Mg3Y3AuSi2 (P-62m)

This crystal was modelled from Mg3Y3CuSi2 (P-62m; itself a constructed crystal) by replacing Cu by Au.

Our DFT code relaxed the cell in r2SCAN, with our DFT code's soft PAW datasets, plane waves to 500 eV, Gaussian smearing of 0.1 eV. A copy was also relaxed with PBEsol (our DFT code) and the machine-learned potential PET-OMat-S.

Computing times, on virtual CPUs of a shared Intel Xeon server
Method | k-points | One run
r2SCAN (our DFT code) | 5×5×8 | 87 s on 1 CPU
PBEsol (our DFT code) | 5×5×8 | 54 s on 1 CPU
OFR2 (VASP) | 5×5×8 | not given
rSCAN (GPAW) | 5×5×8 | not given
HSE06 (our DFT code) | 5×5×8 | 1.7 min on 6 CPUs
HSEsol (our DFT code) | 5×5×8 | 1.7 min on 6 CPUs
PET-OMat-S | n/a | under 1 s on 1 CPU
One run is the wall time to compute the 9-atom cell from scratch, at fixed geometry with those k-points, plus any analysis of its bands, orbitals and charges, which differs between methods.

The density of states is a broadened average over interpolated bands, and can be 20% or more from the value at the Fermi level itself.

Property | r2SCAN | PBEsol | PET-OMat-S
Formation energy (eV/atom) | −0.760 | −0.723 | −0.693
Volume per atom (Å³) | 21.67 | 21.11 | 21.79
Bulk modulus (GPa) | n/a | 79 | 74
Density of states at E_F (states/eV per atom) | 0.24 | 0.28 | n/a
Shear modulus (GPa) | n/a | 54 | 49
Debye temperature from elasticity (K) | n/a | 385 | 370
Highest phonon at Γ (cm⁻¹) | n/a | 306 | 295

It has no band gap in r2SCAN, and the states at the Fermi level are mainly Y d. It has none in HSE06 or HSEsol either.

At 0 K, r2SCAN finds no imaginary vibration in a supercell of 108 atoms.

The crystal is hexagonal, P-62m (No. 189), with a = 7.234 Å, c = 4.303 Å. Its sites are Mg 3g (0, 0.7554, 1/2); Si 2d (1/3, 2/3, 1/2); Au 1a (0, 0, 0); Y 3f (0, 0.4188, 0).